Relaxed surfaces of CoSi (P213)

Miller indices refer to the conventional cell with roughly a = 4.4 Å. A slab's termination, or an adsorbate's site, needn't be the most stable one. Unless it was free, the lattice is the bulk crystal's, which may come from another functional.

A (100) slab with CO added as an adsorbate (CCo16OSi16), relaxed in RPBE with the first 16 atoms held:
34
Lattice="4.458 4.458 0 -4.458 4.458 0 0 0 21.6451" pbc="T T F"
Co -1.736 1.808 5.909
Si 0.505 2.62 5.87
Co -1.736 6.266 5.909
Si 0.505 7.078 5.87
Si -1.792 4.04 6.503
Si 2.666 4.04 6.503
Co -3.982 4.889 6.715
Co 0.476 4.889 6.715
Co -0.449 2.71 8.027
Si -2.638 6.275 8.041
Si 1.82 6.275 8.041
Co -0.449 7.168 8.027
Co -2.694 3.986 8.918
Co 1.764 3.986 8.918
Si -0.423 4.879 8.858
Si 4.035 4.879 8.858
Co -1.758 6.204 10.229
Co 2.688 6.22 10.218
Si 0.423 2.653 10.289
Si 0.424 7.1 10.291
Co 0.446 0.489 11.099
Si -1.831 4.046 11.1
Si 2.634 4.043 11.104
Co 0.481 4.926 11.163
Co -0.499 2.662 12.43
Co -0.493 7.149 12.425
Si 1.775 1.837 12.667
Si 1.767 6.288 12.679
Co -2.736 4.057 13.235
Si 3.96 4.873 13.237
Si -0.55 4.876 13.271
Co 1.663 4.068 13.398
C 1.698 3.991 15.162
O 1.731 3.931 16.321
